Relaxed structures from a DFT study of interstitial H in amorphous In-Ga-Zn oxide (In:Ga:Zn = 1:1:2)

They can include metastable forms and reference structures, such as a clean host or a free molecule. Learned potentials proposed many of the starting structures, and made any amorphous part.

A periodic cell (Ga18HIn18O90Zn36, charge +1), relaxed in r2SCAN:
163
Lattice="12.7268 0 0 0 12.7268 0 0 0 12.7268" pbc="T T T"
O 5.301 10.049 0.031
In 4.492 2.423 0.433
Zn 10.773 9.896 0.504
O 4.443 0.298 0.584
Ga 10.585 2.408 0.709
O 11.179 0.472 0.909
Zn 7.788 0.983 0.92
Ga 2.129 4.951 0.854
In 5.668 5.808 0.949
O 3.535 6.175 0.89
O 12.221 8.616 1.023
Zn 0.538 0.302 1.05
O 7.848 4.977 1.074
Ga 9.637 5.545 1.105
Zn 8.182 10.876 1.189
O 1.202 11.289 1.154
O 10.899 4.182 1.314
O 0.606 2.135 1.541
Zn 2.643 7.832 1.639
O 6.377 1.959 1.834
In 5.332 9.636 2.138
O 5.849 7.647 2.347
O 10.842 10.763 2.334
O 8.684 12.464 2.271
Zn 7.122 3.668 2.473
O 1.583 4.565 2.548
O 6.086 11.484 2.542
O 3.805 2.41 2.564
O 9.381 6.601 2.573
Ga 10.554 12.651 2.591
In 4.877 0.509 2.7
O 10.479 2.036 2.731
O 8.184 9.475 2.702
O 3.33 9.73 2.652
Ga 2.157 11.161 2.661
In 12.377 3.712 2.787
O 5.644 4.918 2.884
Zn 7.766 7.571 2.876
Zn 12.682 8.775 2.896
Zn 1.944 1.985 3.005
O 2.763 0.043 3.301
O 1.61 7.689 3.273
Ga 9.863 9.759 3.521
O 12.061 5.499 3.913
Ga 10.612 6.637 3.905
O 11.058 8.411 3.921
O 0.923 10.4 3.913
Zn 1.582 5.849 4.048
Ga 9.444 2.468 4.15
In 4.302 3.71 4.101
In 7.544 11.812 4.099
O 8.102 3.701 4.159
O 11.575 12.709 4.193
In 5.178 6.7 4.251
O 0.656 2.644 4.415
O 3.513 5.558 4.594
O 5.785 0.566 4.676
O 8.392 0.973 4.671
In 2.544 9.095 4.693
O 7.194 7.022 4.813
O 9.184 10.674 4.973
Ga 12.533 11.402 5.046
O 4.514 8.503 5.072
Zn 12.09 1.551 5.349
Zn 2.759 0.08 5.359
H 5.257 0.144 5.367
Zn 7.999 5.244 5.389
O 9.867 5.917 5.401
O 6.564 10.457 5.414
Zn 6.958 2.175 5.464
O 3.208 1.998 5.581
Zn 7.503 8.812 5.583
O 3.438 11.007 5.562
O 10.423 2.547 5.736
O 5.653 3.532 5.664
Zn 11.902 5.32 5.93
O 1.171 5.226 5.973
Ga 4.911 10.059 6.082
O 11.782 10.095 6.068
O 0.858 12.583 6.086
Zn 9.345 0.849 6.345
O 1.626 8.295 6.347
In 1.708 3.27 6.365
Ga 12.708 8.776 6.948
Zn 4.596 2.635 7.017
O 11.684 7.244 7.015
O 8.763 8.634 7.026
In 9.914 10.417 7
Zn 2.113 6.537 7.061
Zn 9.631 6.801 7.09
O 7.974 1.941 7.21
O 10.491 12.386 7.15
Zn 9.604 3.515 7.449
O 8.327 5.046 7.387
O 0.268 2.17 7.483
O 11.399 4.633 7.673
O 3.94 6.554 7.66
Ga 0.736 0.427 7.841
O 5.17 9.671 7.846
O 5.311 1.074 7.961
O 3.162 3.598 7.955
Ga 7.098 1.069 8.57
Zn 4.982 7.888 8.596
O 0.209 9.552 8.594
Ga 3.991 5.086 8.705
Ga 11.819 6.278 8.654
O 2.265 0.089 8.885
Zn 10.527 0.401 8.851
Ga 7.302 5.332 8.922
O 1.007 6.559 8.857
O 6.815 7.119 8.945
O 7.492 12.027 8.934
O 10.217 2.374 9.015
O 5.702 4.398 8.975
O 9.982 6.975 9.133
In 8.442 8.419 9.148
Zn 6.029 10.793 9.069
O 9.83 10.081 9.232
In 12.06 3.289 9.263
O 12.448 12.589 9.311
In 4.141 0.537 9.542
In 1.622 8.468 9.663
Zn 11.568 9.65 10.041
O 3.677 8.318 10.106
O 7.217 1.94 10.177
O 11.761 5.227 10.223
O 7.147 9.633 10.305
Ga 1.283 12.134 10.336
O 1.058 3.358 10.369
O 8.278 4.715 10.433
O 3.229 5.359 10.405
Zn 5.827 3.224 10.481
O 9.725 0.184 10.596
Zn 1.072 5.43 10.595
O 4.816 11.589 10.586
Zn 9.091 2.124 10.664
Zn 2.93 3.437 10.697
Zn 9.914 5.724 10.714
O 1.943 10.511 10.776
In 8.512 11.244 10.77
O 4.26 2.076 10.877
O 12.709 8.275 11.024
Zn 3.723 9.84 11.416
In 11.528 0.169 11.578
Zn 3.741 6.908 11.608
Zn 6.389 8.672 11.714
O 11.819 10.813 11.686
O 0.949 0.52 11.766
O 11.493 2.339 11.758
O 5.698 7.02 12.025
Zn 0.748 2.566 12.189
Zn 7.705 3.977 12.15
Ga 5.503 11.896 12.33
O 5.719 3.947 12.384
O 10.225 6.528 12.428
O 9.045 10.027 12.44
O 7.3 12.196 12.433
O 0.893 5.77 12.502
Zn 12.119 6.998 12.477
In 0.829 9.718 12.484
O 2.639 8.618 12.641
O 8.843 2.366 12.681
O 2.634 3.38 12.713

A periodic cell (Ga18HIn18O90Zn36, charge +1), relaxed in HSE06:
163
Lattice="12.7268 0 0 0 12.7268 0 0 0 12.7268" pbc="T T T"
O 5.305 10.053 0.033
In 4.492 2.428 0.43
Zn 10.787 9.917 0.499
O 4.46 0.315 0.582
Ga 10.57 2.39 0.749
Ga 2.141 4.958 0.835
O 11.189 0.449 0.926
Zn 7.777 0.973 0.926
In 5.669 5.806 0.939
O 3.542 6.181 0.864
Zn 0.529 0.309 1.049
O 12.238 8.638 1.021
O 7.859 4.98 1.069
Ga 9.646 5.535 1.119
Zn 8.191 10.868 1.178
O 1.215 11.301 1.161
O 10.885 4.158 1.374
O 0.606 2.146 1.557
Zn 2.654 7.836 1.63
O 6.373 1.963 1.837
In 5.321 9.649 2.131
O 5.834 7.669 2.344
O 10.825 10.761 2.336
O 8.668 12.442 2.278
Zn 7.134 3.677 2.466
O 1.596 4.601 2.532
O 6.069 11.484 2.543
O 3.812 2.424 2.569
O 9.381 6.597 2.574
Ga 10.534 12.644 2.598
In 4.883 0.522 2.692
O 10.418 1.98 2.725
O 8.186 9.465 2.683
O 3.337 9.744 2.664
Ga 2.163 11.167 2.665
In 12.417 3.752 2.777
O 5.662 4.941 2.867
Zn 7.761 7.568 2.865
Zn 12.687 8.777 2.899
Zn 1.953 1.983 3.013
O 2.775 0.046 3.296
O 1.624 7.707 3.27
Ga 9.855 9.75 3.509
O 12.065 5.514 3.911
Ga 10.611 6.639 3.902
O 11.055 8.41 3.904
O 0.931 10.413 3.919
Zn 1.614 5.867 4.046
In 4.335 3.736 4.069
In 7.529 11.793 4.09
Ga 9.417 2.437 4.154
O 8.097 3.686 4.165
In 5.187 6.731 4.24
O 11.563 12.69 4.199
O 0.645 2.665 4.403
O 3.548 5.567 4.565
O 5.767 0.543 4.665
O 8.367 0.942 4.678
In 2.543 9.105 4.693
O 7.191 7.032 4.801
O 9.153 10.622 4.974
O 4.494 8.494 5.088
Ga 12.531 11.399 5.055
H 5.239 0.087 5.327
Zn 12.083 1.551 5.308
Zn 2.746 0.064 5.356
Zn 8.014 5.25 5.378
O 9.87 5.931 5.397
O 6.543 10.449 5.392
Zn 6.943 2.143 5.478
O 3.172 1.977 5.591
O 5.626 3.488 5.644
Zn 7.531 8.832 5.572
O 3.436 10.997 5.57
O 10.408 2.514 5.727
Zn 11.928 5.353 5.925
O 1.198 5.228 5.966
Ga 4.907 10.047 6.084
O 11.785 10.094 6.078
O 0.846 12.584 6.092
Zn 9.326 0.837 6.349
O 1.616 8.295 6.327
In 1.714 3.276 6.354
Zn 4.562 2.596 6.997
O 11.692 7.247 7.017
O 8.766 8.63 7.033
Ga 12.715 8.777 6.954
In 9.917 10.397 6.996
Zn 2.111 6.554 7.073
Zn 9.632 6.792 7.096
O 7.964 1.929 7.22
O 10.437 12.357 7.167
Zn 9.601 3.505 7.449
O 8.329 5.043 7.388
O 0.296 2.184 7.484
O 11.405 4.64 7.654
O 3.936 6.55 7.675
Ga 0.757 0.443 7.84
O 5.177 9.675 7.846
O 3.162 3.603 7.94
O 5.306 1.077 7.995
Ga 7.093 1.075 8.591
Ga 11.819 6.282 8.65
Zn 4.983 7.889 8.587
O 0.221 9.541 8.598
Ga 3.997 5.074 8.698
O 2.267 0.103 8.905
Zn 10.55 0.398 8.853
Ga 7.309 5.337 8.927
O 1 6.577 8.864
O 6.828 7.122 8.943
O 10.247 2.373 9.016
O 5.707 4.415 8.989
O 7.474 12.037 8.967
O 9.988 6.982 9.135
In 8.446 8.418 9.142
Zn 6.025 10.788 9.088
In 12.079 3.303 9.215
O 9.827 10.068 9.228
O 12.458 12.595 9.29
In 4.135 0.539 9.56
In 1.615 8.471 9.685
Zn 11.574 9.665 10.04
O 3.662 8.318 10.111
O 7.24 1.967 10.179
O 11.761 5.214 10.196
O 7.161 9.624 10.305
Ga 1.263 12.14 10.336
O 1.038 3.348 10.37
O 8.279 4.733 10.441
O 3.226 5.345 10.394
Zn 5.826 3.225 10.479
O 9.736 0.17 10.597
Zn 1.061 5.42 10.59
O 4.808 11.599 10.596
Zn 9.117 2.113 10.676
Zn 2.912 3.43 10.704
Zn 9.925 5.728 10.714
O 1.933 10.525 10.775
In 8.514 11.242 10.763
O 4.259 2.082 10.874
O 12.717 8.294 11.036
Zn 3.708 9.845 11.419
In 11.513 0.176 11.601
Zn 3.772 6.892 11.582
Zn 6.404 8.682 11.731
O 11.835 10.831 11.681
O 0.923 0.522 11.762
O 11.469 2.329 11.806
O 5.716 7.023 12.035
Zn 0.721 2.569 12.191
Zn 7.711 3.973 12.152
Ga 5.506 11.897 12.333
O 5.721 3.943 12.396
O 10.255 6.493 12.442
O 9.06 10.039 12.424
O 7.298 12.19 12.428
O 0.892 5.762 12.497
Zn 12.135 7.018 12.488
In 0.834 9.742 12.488
O 8.841 2.359 12.697
O 2.637 3.377 12.717
O 2.628 8.65 12.651

A periodic cell (Ga18In18O90Zn36), relaxed in r2SCAN:
162
Lattice="12.7268 0 0 0 12.7268 0 0 0 12.7268" pbc="T T T"
O 5.266 10.02 0.005
In 4.498 2.409 0.449
Zn 10.72 9.89 0.546
O 4.432 0.275 0.61
Ga 10.59 2.391 0.727
O 11.18 0.451 0.93
Zn 7.803 0.962 0.903
Ga 2.114 4.942 0.854
In 5.656 5.79 0.933
O 3.519 6.169 0.893
O 7.837 4.993 1.039
O 12.194 8.608 1.038
Zn 0.533 0.278 1.072
Ga 9.634 5.528 1.101
O 1.208 11.269 1.163
O 10.907 4.174 1.295
Zn 8.084 10.867 1.256
O 0.619 2.111 1.548
Zn 2.611 7.82 1.644
O 6.38 1.979 1.751
In 5.321 9.588 2.118
O 5.844 7.607 2.342
O 8.687 12.474 2.27
Zn 7.127 3.658 2.444
O 10.848 10.747 2.369
O 6.187 11.402 2.386
O 1.544 4.572 2.535
O 3.809 2.389 2.555
O 9.396 6.591 2.559
Ga 10.545 12.634 2.619
In 4.949 0.49 2.713
O 10.518 2.043 2.75
O 8.214 9.403 2.729
O 3.328 9.697 2.654
Ga 2.169 11.145 2.672
In 12.366 3.681 2.793
O 5.624 4.885 2.861
Zn 7.763 7.521 2.888
Zn 12.651 8.776 2.917
Zn 1.961 1.934 3.014
O 2.787 0.017 3.3
O 1.587 7.663 3.283
Ga 9.848 9.761 3.562
O 12.034 5.465 3.925
Ga 10.592 6.616 3.919
O 0.923 10.375 3.908
O 8.203 3.794 4.021
O 11.04 8.395 3.96
Ga 9.435 2.489 4.149
In 4.347 3.636 4.119
Zn 1.582 5.815 4.056
In 7.459 11.83 4.126
In 5.145 6.648 4.232
O 11.611 12.707 4.196
O 0.682 2.633 4.415
O 5.77 0.416 4.604
O 3.507 5.471 4.608
O 8.424 0.983 4.652
In 2.524 9.062 4.705
O 7.159 6.929 4.81
O 9.188 10.762 4.967
O 4.475 8.427 5.095
Ga 12.588 11.416 5.061
Zn 3.026 0.072 5.341
Zn 12.1 1.55 5.341
O 6.554 10.31 5.311
Zn 6.801 1.881 5.442
Zn 7.961 5.149 5.396
O 9.836 5.896 5.408
O 3.272 2.027 5.561
O 5.765 3.482 5.639
Zn 7.463 8.688 5.588
O 3.403 10.929 5.579
O 10.434 2.555 5.736
Zn 11.877 5.276 5.924
O 1.153 5.206 5.98
Ga 4.917 10.032 6.046
O 11.79 10.109 6.064
O 0.934 12.583 6.072
Zn 9.362 0.836 6.318
In 1.735 3.252 6.341
O 1.597 8.273 6.36
Ga 12.68 8.768 6.946
Zn 4.655 2.674 7.025
O 11.665 7.232 7.017
O 8.764 8.622 7
In 9.9 10.423 6.968
Zn 2.086 6.519 7.068
Zn 9.614 6.772 7.088
O 7.961 1.882 7.19
O 10.498 12.383 7.156
Zn 9.575 3.473 7.445
O 8.314 5.013 7.394
O 0.291 2.163 7.475
O 11.383 4.618 7.672
O 3.914 6.548 7.668
Ga 0.759 0.409 7.815
O 5.199 9.661 7.821
O 3.175 3.596 7.937
O 5.319 1.123 8.013
Ga 7.111 1.062 8.588
Ga 11.801 6.261 8.649
Zn 4.962 7.89 8.579
O 0.182 9.537 8.597
Ga 3.974 5.083 8.715
O 2.273 0.081 8.891
Zn 10.535 0.38 8.859
Ga 7.29 5.324 8.921
O 0.988 6.543 8.864
O 6.803 7.113 8.915
O 10.222 2.357 9.016
O 5.687 4.393 8.973
O 7.47 12.017 8.964
O 9.964 6.964 9.129
In 8.429 8.418 9.123
Zn 6.009 10.783 9.078
In 12.071 3.27 9.236
O 9.811 10.074 9.222
O 12.459 12.586 9.294
In 4.142 0.534 9.553
In 1.595 8.456 9.665
Zn 11.54 9.637 10.043
O 3.652 8.315 10.095
O 7.244 1.962 10.18
O 11.745 5.202 10.214
O 7.141 9.615 10.301
Ga 1.278 12.13 10.329
O 1.055 3.339 10.371
O 8.261 4.728 10.435
O 3.211 5.353 10.411
Zn 5.819 3.209 10.475
O 9.727 0.162 10.6
Zn 1.048 5.411 10.597
O 4.791 11.575 10.59
Zn 9.117 2.11 10.677
Zn 2.928 3.433 10.721
Zn 9.904 5.715 10.713
O 1.911 10.498 10.78
In 8.49 11.236 10.798
O 4.255 2.067 10.896
O 12.684 8.265 11.028
Zn 3.693 9.832 11.414
In 11.52 0.145 11.6
Zn 3.709 6.911 11.615
Zn 6.374 8.657 11.703
O 11.775 10.787 11.703
O 0.941 0.493 11.774
O 11.494 2.311 11.772
O 5.667 7.013 12.014
Zn 7.693 3.957 12.141
Zn 0.747 2.539 12.196
Ga 5.483 11.877 12.345
O 5.701 3.949 12.364
O 10.22 6.519 12.424
O 7.271 12.219 12.388
O 0.887 5.771 12.495
Zn 12.106 6.992 12.49
In 0.794 9.71 12.492
O 8.987 10.041 12.497
O 2.603 8.598 12.637
O 8.855 2.364 12.682
O 2.626 3.37 12.72

A periodic cell (Ga18HIn18O90Zn36, charge -1), relaxed in r2SCAN:
163
Lattice="12.7268 0 0 0 12.7268 0 0 0 12.7268" pbc="T T T"
O 2.555 8.767 0.024
O 5.328 10.036 0.048
In 4.492 2.456 0.374
O 4.475 0.317 0.547
Zn 10.527 9.693 0.511
Ga 10.59 2.394 0.712
Ga 2.142 4.971 0.795
O 3.575 6.199 0.77
O 11.166 0.475 0.921
Zn 7.822 0.986 0.863
In 5.731 5.845 0.901
O 7.878 4.967 1.016
O 12.117 8.563 1.041
Zn 0.515 0.333 1.06
Ga 9.664 5.52 1.064
O 1.126 11.313 1.247
O 10.934 4.177 1.286
Zn 8.023 10.884 1.279
O 0.628 2.158 1.541
Zn 2.598 7.789 1.602
O 6.418 2.006 1.733
In 5.259 9.635 2.13
O 5.857 7.669 2.321
O 10.694 10.708 2.251
O 8.616 12.48 2.272
O 3.825 2.45 2.441
Zn 7.161 3.671 2.436
O 6.138 11.451 2.448
O 1.586 4.626 2.495
O 9.404 6.59 2.521
In 4.962 0.58 2.628
Ga 10.476 12.609 2.55
O 10.388 2.033 2.712
O 3.314 9.822 2.731
Ga 2.124 11.238 2.738
In 12.392 3.709 2.778
O 5.714 4.964 2.832
Zn 7.782 7.537 2.829
O 8.134 9.428 2.753
Zn 12.646 8.83 2.881
Zn 1.974 1.979 3.029
O 1.573 7.737 3.22
O 2.833 0.093 3.329
Ga 9.805 9.764 3.538
In 4.263 3.887 3.942
O 12.074 5.521 3.868
Ga 10.626 6.652 3.861
O 11.028 8.43 3.918
O 0.874 10.404 3.932
Zn 1.569 5.911 4.001
O 8.111 3.738 4.117
O 11.421 12.612 4.149
Ga 9.375 2.429 4.158
In 5.25 6.787 4.235
In 7.379 11.836 4.167
O 0.544 2.59 4.387
O 3.529 5.774 4.426
O 5.543 0.451 4.644
O 8.255 0.974 4.686
H 2.824 3.099 4.718
In 2.534 9.089 4.682
O 7.26 7.038 4.784
O 9.066 10.611 4.997
O 4.516 8.512 5.076
Ga 12.444 11.372 5.051
Zn 3.66 -0.001 5.254
Zn 8.054 5.241 5.342
Zn 12.041 1.431 5.377
O 9.902 5.936 5.37
Zn 6.713 1.981 5.454
Zn 7.584 8.873 5.505
O 6.515 10.444 5.482
O 5.446 3.361 5.593
O 10.371 2.47 5.737
O 3.361 10.889 5.681
O 1.18 5.312 5.914
Zn 11.921 5.372 5.901
Ga 4.883 10.002 6.149
O 11.698 10.046 6.071
O 0.461 12.641 6.111
In 1.731 3.334 6.221
O 1.582 8.284 6.305
Zn 9.214 0.851 6.377
O 2.915 1.334 6.432
O 11.679 7.242 7.019
O 8.738 8.604 7.039
Ga 12.692 8.786 6.952
In 9.858 10.393 7.031
Zn 4.486 2.538 7.052
Zn 2.115 6.571 7.068
Zn 9.629 6.8 7.068
O 7.865 1.964 7.206
O 10.284 12.355 7.191
O 8.351 5.025 7.338
Ga 1.463 0.678 7.396
Zn 9.619 3.482 7.414
O 0.426 2.235 7.512
O 11.41 4.63 7.621
O 3.949 6.611 7.648
O 3.131 3.7 7.86
O 5.1 9.653 7.918
O 5.308 1.109 8.092
Ga 7.098 1.081 8.62
Ga 4.025 5.104 8.634
Ga 11.814 6.269 8.64
O 0.229 9.53 8.594
Zn 4.994 7.883 8.674
Zn 10.694 0.376 8.839
O 2.241 0.072 8.947
O 5.719 4.378 8.907
Ga 7.325 5.301 8.872
O 1.008 6.563 8.867
O 6.81 7.074 8.906
O 10.283 2.34 8.969
O 7.42 12.027 8.965
In 12.143 3.267 9.149
O 9.964 6.935 9.109
Zn 5.992 10.764 9.112
In 8.423 8.382 9.159
O 9.797 10.051 9.263
In 4.126 0.485 9.607
O 12.242 12.249 9.618
In 1.599 8.473 9.741
Zn 11.614 9.857 10.017
O 7.27 1.98 10.211
O 11.766 5.187 10.181
O 3.656 8.295 10.175
O 7.129 9.6 10.279
Ga 1.202 12.119 10.302
Zn 5.831 3.224 10.425
O 1.072 3.371 10.362
O 8.285 4.706 10.392
O 3.311 5.358 10.36
O 9.675 0.16 10.587
Zn 9.176 2.101 10.641
Zn 1.078 5.426 10.57
O 4.782 11.542 10.627
Zn 2.942 3.459 10.659
Zn 9.929 5.681 10.681
In 8.476 11.224 10.736
O 1.882 10.512 10.825
O 4.266 2.092 10.863
O 12.678 8.322 11.042
Zn 3.967 6.858 11.524
Zn 3.7 9.811 11.5
In 11.485 0.094 11.594
O 0.952 0.496 11.791
O 11.481 2.299 11.758
O 11.563 10.706 11.865
Zn 6.85 8.782 12.025
Zn 7.706 3.94 12.099
O 5.879 7.159 12.062
Zn 0.739 2.526 12.15
O 5.716 3.998 12.32
Ga 5.514 11.868 12.342
O 10.225 6.519 12.385
Zn 12.119 7.012 12.448
O 7.312 12.196 12.396
O 0.911 5.812 12.457
In 0.71 9.77 12.548
O 8.668 9.771 12.52
O 8.863 2.378 12.655
O 2.62 3.402 12.659

A periodic cell (Ga18HIn18O90Zn36, charge -1), relaxed in HSE06:
163
Lattice="12.7268 0 0 0 12.7268 0 0 0 12.7268" pbc="T T T"
O 5.33 10.042 0.037
O 2.551 8.824 0.064
In 4.493 2.458 0.375
O 4.49 0.33 0.544
Zn 10.542 9.717 0.514
Ga 10.577 2.373 0.744
O 3.579 6.202 0.746
Ga 2.156 4.973 0.772
O 11.171 0.455 0.928
Zn 7.816 0.974 0.871
In 5.729 5.84 0.898
O 7.884 4.97 1.013
O 12.136 8.583 1.045
Zn 0.498 0.341 1.058
Ga 9.669 5.507 1.082
O 10.915 4.147 1.347
Zn 8.019 10.871 1.272
O 1.133 11.329 1.258
O 0.623 2.173 1.55
Zn 2.596 7.773 1.589
O 6.417 2.001 1.74
In 5.237 9.645 2.106
O 5.835 7.689 2.322
O 10.685 10.711 2.257
O 8.6 12.451 2.275
O 3.839 2.459 2.44
Zn 7.164 3.677 2.429
O 6.126 11.444 2.436
O 1.596 4.669 2.474
O 9.401 6.587 2.525
In 4.969 0.585 2.62
Ga 10.458 12.609 2.556
O 10.315 1.966 2.699
O 8.142 9.416 2.742
Ga 2.127 11.246 2.743
In 12.437 3.756 2.765
O 5.715 4.973 2.815
Zn 7.772 7.535 2.831
O 3.33 9.853 2.768
Zn 12.654 8.832 2.891
Zn 1.983 1.981 3.021
O 1.595 7.755 3.224
O 2.837 0.103 3.32
Ga 9.801 9.761 3.533
In 4.291 3.881 3.94
O 12.075 5.54 3.867
Ga 10.622 6.657 3.859
O 11.026 8.432 3.908
O 0.88 10.421 3.943
Zn 1.603 5.929 4.005
O 8.111 3.726 4.114
In 7.367 11.813 4.149
Ga 9.348 2.4 4.156
In 5.24 6.81 4.222
O 11.418 12.601 4.15
O 0.539 2.617 4.372
O 3.56 5.754 4.418
O 5.54 0.428 4.624
O 8.243 0.938 4.687
H 2.828 3.097 4.702
In 2.531 9.108 4.691
O 7.241 7.033 4.776
O 9.052 10.58 5
O 4.481 8.484 5.117
Ga 12.447 11.38 5.062
Zn 3.662 12.713 5.24
Zn 12.04 1.439 5.334
Zn 8.06 5.238 5.334
O 9.898 5.949 5.365
O 6.493 10.417 5.437
Zn 6.706 1.937 5.466
Zn 7.596 8.871 5.502
O 5.443 3.324 5.578
O 10.355 2.447 5.723
O 3.363 10.885 5.697
O 1.195 5.317 5.91
Zn 11.937 5.395 5.895
Ga 4.881 9.988 6.148
O 11.707 10.053 6.082
O 0.437 12.657 6.129
In 1.748 3.348 6.201
O 1.571 8.289 6.294
Zn 9.212 0.835 6.369
O 2.915 1.327 6.418
Zn 4.478 2.521 7.047
O 11.681 7.249 7.023
O 8.741 8.6 7.042
Ga 12.696 8.789 6.959
In 9.865 10.374 7.025
Zn 2.111 6.588 7.077
Zn 9.63 6.787 7.075
O 7.86 1.938 7.209
O 10.234 12.327 7.218
O 8.351 5.019 7.342
Ga 1.467 0.698 7.387
Zn 9.62 3.47 7.411
O 0.459 2.267 7.5
O 11.409 4.639 7.604
O 3.942 6.607 7.667
O 3.139 3.706 7.835
O 5.123 9.658 7.913
O 5.303 1.115 8.121
Ga 7.097 1.082 8.636
Ga 4.031 5.093 8.628
Ga 11.813 6.273 8.635
O 0.237 9.522 8.6
Zn 4.995 7.888 8.658
Zn 10.691 0.363 8.844
O 5.725 4.392 8.918
Ga 7.332 5.308 8.879
O 1 6.58 8.875
O 6.823 7.079 8.908
O 2.23 0.101 8.954
O 10.313 2.336 8.968
O 7.405 12.036 8.996
In 12.156 3.281 9.107
O 9.968 6.942 9.113
Zn 5.987 10.764 9.133
In 8.429 8.384 9.15
O 9.796 10.042 9.261
In 4.112 0.492 9.615
O 12.236 12.249 9.631
In 1.591 8.479 9.757
Zn 11.618 9.873 10.019
O 7.294 2.008 10.203
O 11.766 5.176 10.155
O 3.639 8.292 10.183
O 3.313 5.339 10.348
O 7.144 9.594 10.273
Ga 1.195 12.129 10.301
Zn 5.83 3.22 10.424
O 1.054 3.365 10.358
O 8.285 4.727 10.402
O 9.679 0.145 10.598
Zn 1.062 5.418 10.564
O 4.771 11.559 10.629
Zn 9.2 2.089 10.655
Zn 2.925 3.451 10.668
Zn 9.939 5.688 10.684
In 8.475 11.22 10.735
O 1.875 10.526 10.823
O 4.264 2.094 10.86
O 12.691 8.34 11.057
Zn 4.002 6.83 11.49
Zn 3.685 9.812 11.503
In 11.48 0.097 11.601
O 0.937 0.498 11.79
O 11.458 2.289 11.792
O 11.58 10.719 11.869
Zn 6.85 8.785 12.015
Zn 0.713 2.524 12.146
Zn 7.711 3.936 12.102
O 5.891 7.15 12.072
O 5.717 3.989 12.33
Ga 5.515 11.873 12.337
O 0.916 5.811 12.45
O 10.257 6.48 12.404
O 7.307 12.192 12.386
Zn 12.135 7.033 12.463
O 8.679 9.78 12.507
In 0.714 9.796 12.556
O 8.86 2.371 12.667
O 2.624 3.395 12.663
